Relaxed point defects in LuNbO4 (C2/c)

Each is one defect in a periodic cell, named by the atoms that it adds and removes. Nearby atoms may have rearranged, and its site needn't be the most stable one. Unless it was free, the lattice is the bulk crystal's, which may come from another functional.

One Lu vacancy (Lu9Nb10O40, charge -3), loosely relaxed in r2SCAN:
59
Lattice="7.122 5.4167 3.7573 7.122 -5.4167 3.7573 3.2912 5.4167 -7.4855" pbc="T T T"
O 4.237 5.045 -6.405
O 5.72 3.094 -5.005
O 6.163 5.796 -4.784
Nb 4.266 4.253 -4.67
Lu 7.757 3.997 -4.639
O 2.834 3.05 -4.417
O 11.029 7.739 -3.149
O 7.433 2.481 -3.001
O 11.417 5.105 -2.97
O 4.56 5.033 -2.92
Nb 6.16 1.192 -2.811
Nb 9.563 6.622 -2.794
O 11.693 2.48 -2.584
O 7.709 5.106 -2.619
O 4.617 2.259 -2.442
O 8.097 7.739 -2.438
O 9.799 5.754 -1.087
O 6.234 0.361 -1.033
O 9.352 3.092 -1.003
Lu 7.897 -1.352 -0.929
Lu 4.355 3.998 -0.932
Lu 11.369 3.996 -0.95
Nb 7.885 4.177 -0.911
Nb 14.862 4.252 -0.92
O 2.481 0.36 -0.829
O 12.963 5.797 -0.805
O 9.546 0.207 -0.668
O 13.408 3.095 -0.585
O 6.373 3.134 -0.499
O 4.095 2.259 0.582
O 11.194 2.287 0.654
O 4.544 -0.379 0.82
O 14.887 5.044 0.814
O 8.116 5.067 0.793
Nb 9.658 1.229 0.909
Lu 9.719 6.792 0.929
Nb 2.552 1.192 0.95
Lu 6.115 1.375 0.967
Lu 13.197 1.39 0.994
O 7.719 -0.349 1.103
O 11.292 5.038 1.076
O 8.151 2.286 1.329
O 9.46 -2.283 2.395
O 12.955 3.119 2.536
O 9.886 0.363 2.629
O 5.881 3.049 2.557
Nb 7.95 -1.238 2.807
Lu 7.94 4.063 2.825
Nb 11.479 4.244 2.827
O 6.484 -2.324 2.901
O 6.038 0.336 2.984
O 13.068 0.363 3.024
O 10.004 3.119 3.117
O 14.805 2.285 4.325
Nb 13.3 1.228 4.743
Lu 9.76 1.39 4.66
O 11.275 -0.384 4.817
O 11.764 2.287 5.002
O 13.411 0.205 6.321
